Relaxed structures from a DFT study of the (33-64)[1-100] symmetric tilt grain boundary in hcp Ru

They can include metastable forms and reference structures, such as a clean host or a free molecule. Learned potentials proposed many of the starting structures, and made any amorphous part.

The cleaved cell (Ru110, net moment 0.5 μB), relaxed in r2SCAN:
110
Lattice="4.6836 0 0 0 13.8837 0 0 0 36.3102" pbc="T T F"
Ru 4.54 11.771 6.687
Ru 1.435 4.831 6.751
Ru 3.743 9.265 7.135
Ru 2.214 2.371 7.156
Ru 4.553 6.824 7.503
Ru 1.398 13.812 7.45
Ru 3.794 4.363 7.838
Ru 2.175 11.318 7.768
Ru 4.531 1.89 8.226
Ru 1.446 8.8 8.212
Ru 2.22 6.285 8.635
Ru 3.744 13.26 8.555
Ru 4.553 10.752 9.009
Ru 1.415 3.802 9.098
Ru 2.225 1.348 9.504
Ru 3.742 8.262 9.502
Ru 1.426 12.748 9.834
Ru 4.533 5.765 9.927
Ru 2.186 10.235 10.261
Ru 3.775 3.284 10.351
Ru 4.551 0.815 10.7
Ru 1.42 7.718 10.724
Ru 3.759 12.206 11.064
Ru 2.199 5.22 11.187
Ru 4.546 9.7 11.517
Ru 1.419 2.76 11.625
Ru 2.209 0.303 11.956
Ru 3.76 7.182 11.995
Ru 1.418 11.687 12.3
Ru 4.533 4.693 12.456
Ru 2.206 9.176 12.736
Ru 3.763 2.242 12.893
Ru 4.567 13.674 13.145
Ru 1.415 6.657 13.23
Ru 3.763 11.166 13.504
Ru 2.181 4.172 13.736
Ru 4.54 8.644 13.986
Ru 1.407 1.725 14.175
Ru 2.24 13.159 14.351
Ru 3.757 6.128 14.523
Ru 1.429 10.629 14.731
Ru 4.518 3.63 15.052
Ru 2.199 8.106 15.251
Ru 3.732 1.186 15.425
Ru 4.598 12.625 15.528
Ru 1.384 5.594 15.791
Ru 3.756 10.123 15.943
Ru 2.192 3.105 16.341
Ru 4.564 7.622 16.502
Ru 1.411 0.644 16.715
Ru 2.301 12.136 16.693
Ru 3.701 5.082 17.099
Ru 1.388 9.648 17.185
Ru 4.548 2.511 17.708
Ru 2.255 7.099 17.744
Ru 4.657 11.672 17.774
Ru 1.238 4.681 18.352
Ru 3.616 9.212 18.365
Ru 3.249 0.061 18.884
Ru 2.38 11.435 19
Ru 0.079 7.028 19.099
Ru 2.433 2.555 19.227
Ru 3.266 5.079 19.835
Ru 0.924 9.528 19.775
Ru 0.906 0.646 20.076
Ru 0.058 12.028 20.154
Ru 2.483 7.584 20.357
Ru 0.124 3.107 20.486
Ru 3.319 10.029 20.931
Ru 0.966 5.564 21.077
Ru 2.424 12.644 21.194
Ru 3.259 1.173 21.414
Ru 0.137 8.036 21.656
Ru 2.49 3.605 21.85
Ru 0.925 10.594 22.131
Ru 3.25 6.098 22.361
Ru 0.109 13.136 22.429
Ru 0.906 1.701 22.663
Ru 2.482 8.608 22.894
Ru 0.148 4.147 23.129
Ru 3.263 11.134 23.31
Ru 0.925 6.633 23.64
Ru 2.454 13.634 23.644
Ru 3.256 2.199 23.974
Ru 0.132 9.153 24.144
Ru 2.488 4.662 24.399
Ru 0.918 11.672 24.557
Ru 0.127 0.264 24.874
Ru 3.271 7.163 24.89
Ru 0.92 2.724 25.226
Ru 2.48 9.681 25.362
Ru 0.148 5.188 25.662
Ru 3.27 12.187 25.739
Ru 2.457 0.757 26.108
Ru 0.917 7.702 26.167
Ru 3.263 3.24 26.486
Ru 0.112 10.232 26.624
Ru 2.477 5.72 26.907
Ru 0.898 12.733 27.013
Ru 0.145 1.302 27.365
Ru 3.282 8.237 27.427
Ru 0.942 3.764 27.769
Ru 2.468 10.776 27.763
Ru 3.228 13.261 28.114
Ru 0.179 6.264 28.175
Ru 2.502 1.865 28.526
Ru 0.927 8.711 28.549
Ru 3.297 4.279 28.907
Ru 2.493 6.688 29.273
Ru 0.089 2.3 29.623
